Relaxed point defects in Zr5Sn4 (P63/mcm)

Each is one defect in a periodic cell, named by the atoms that it adds and removes. Nearby atoms may have rearranged, and its site needn't be the most stable one. Unless it was free, the lattice is the bulk crystal's, which may come from another functional.

One interstitial O atom (OSn24Zr30), relaxed in LDA with the lattice free:
55
Lattice="-4.318 -7.5111 0 -8.6922 0.0323 0 0 0 -17.6057" pbc="T T T"
Zr -5.539 -5.411 -16.165
Sn -11.324 -4.602 -16.187
Sn -6.98 -2.894 -16.155
Sn -3.351 0.012 -16.192
Zr -9.882 -2.082 -16.13
Zr -6.248 0.01 -16.149
Sn -4.312 -7.483 -14.682
Zr -8.656 -5.013 -14.709
Zr -4.297 -2.576 -14.745
Zr -6.747 -7.485 -13.209
Sn -9.865 -7.279 -13.209
Zr -3.25 -5.268 -13.209
Sn -6.054 -4.546 -13.209
Sn -10.238 -2.92 -13.209
Zr -7.468 -2.044 -13.209
O -3.974 -1.265 -13.209
Sn -4.312 -7.483 -11.736
Zr -8.656 -5.013 -11.71
Zr -4.297 -2.576 -11.674
Zr -5.539 -5.411 -10.254
Sn -6.98 -2.894 -10.263
Zr -9.882 -2.082 -10.289
Zr -6.248 0.01 -10.27
Sn -11.324 -4.602 -10.231
Sn -3.351 0.012 -10.227
Zr -8.661 -4.992 -8.786
Sn -8.684 0.017 -8.796
Zr -4.318 -2.495 -8.745
Zr -11.794 -5.38 -7.323
Sn -5.999 -4.609 -7.319
Sn -10.342 -2.875 -7.336
Zr -7.451 -2.095 -7.332
Sn -5.332 0.016 -7.329
Zr -2.43 0.002 -7.324
Zr -8.67 -4.994 -5.868
Zr -4.322 -2.499 -5.86
Sn -8.681 0.019 -5.869
Zr -5.538 -5.407 -4.406
Sn -11.338 -4.593 -4.406
Sn -6.993 -2.893 -4.406
Zr -9.893 -2.087 -4.407
Zr -6.244 0.011 -4.407
Sn -3.344 0.008 -4.406
Zr -4.322 -2.499 -2.953
Zr -8.67 -4.994 -2.945
Sn -8.681 0.019 -2.944
Zr -11.794 -5.38 -1.49
Sn -5.999 -4.609 -1.494
Sn -10.342 -2.875 -1.477
Zr -7.451 -2.095 -1.481
Sn -5.332 0.016 -1.484
Zr -2.43 0.002 -1.489
Zr -4.318 -2.495 -0.068
Zr -8.661 -4.992 -0.027
Sn -8.684 0.017 -0.017
